Tetragonal Na2HfVO4 from first principles

Na2HfVO4 was modelled from Li2HfVO4 (P4/mmm; itself a randomly generated crystal) by replacing Li by Na.

Method
PBEsol: plane-wave DFT (VASP), gave the structure
PET-OMat-S: machine-learned potential, relaxed for itself
LAK: meta-GGA DFT (VASP), at the PBEsol geometry

Computing times, on virtual CPUs of a shared server
Method | k-points | Work | Runs | Total CPU time
PBEsol (VASP) | 9×9×10 | 4 cells of 8 atoms, relaxed | 26 | 2.4 h
LAK (VASP) | 9×9×10 | 4 cells of 8 atoms, fixed geometry | 12 | 5.8 h
PET-OMat-S | n/a | 4 cells of 8 atoms, relaxed, some with phonons and elastic constants | 38 | under 20 s
This crystal was computed as one of a series. A total includes any relaxation, mostly from another method's geometry, and further runs for band edges, spin states, other properties or references, whose cells and meshes can differ.

A machine-learned potential finds that this structure, once disturbed, distorts and gains at least 5 meV per atom. PBEsol often misses the gap of magnetic compounds like this one. The density of states is a broadened average over interpolated bands, and can be 20% or more from the value at the Fermi level itself. Bulk Na2HfVO4 was computed with parallel spins. At its relaxed geometry under PBEsol, one antiparallel start ends within 15 meV per magnetic atom, so the true order is left open.

Structure
The crystal is tetragonal (P4/mmm). Its primitive cell in extended XYZ format, in Å:
8
Lattice="4.404 0 0 0 4.404 0 0 0 4.2255" pbc="T T T"
Na 0 2.202 0
Na 2.202 0 0
O 2.202 0 2.113
O 2.202 2.202 0
O 0 2.202 2.113
O 0 0 0
V 2.202 2.202 2.113
Hf 0 0 2.113

Properties
Formation energy (eV/atom): PBEsol gives −2.172
Spin moment per atom (μB): PBEsol gives 0.24, LAK gives 0.31
Volume per atom (Å³): PBEsol gives 10.24, PET-OMat-S gives 10.91
Bulk modulus (GPa): PET-OMat-S gives 151
Density of states at E_F (states/eV per atom): PBEsol gives 0.30, LAK gives 0.22

It has no band gap in PBEsol, and the states at the Fermi level are mainly V d.

Stability
At 0 K, PET-OMat-S finds it unstable, with imaginary vibration at the zone centre (down to 179i cm⁻¹).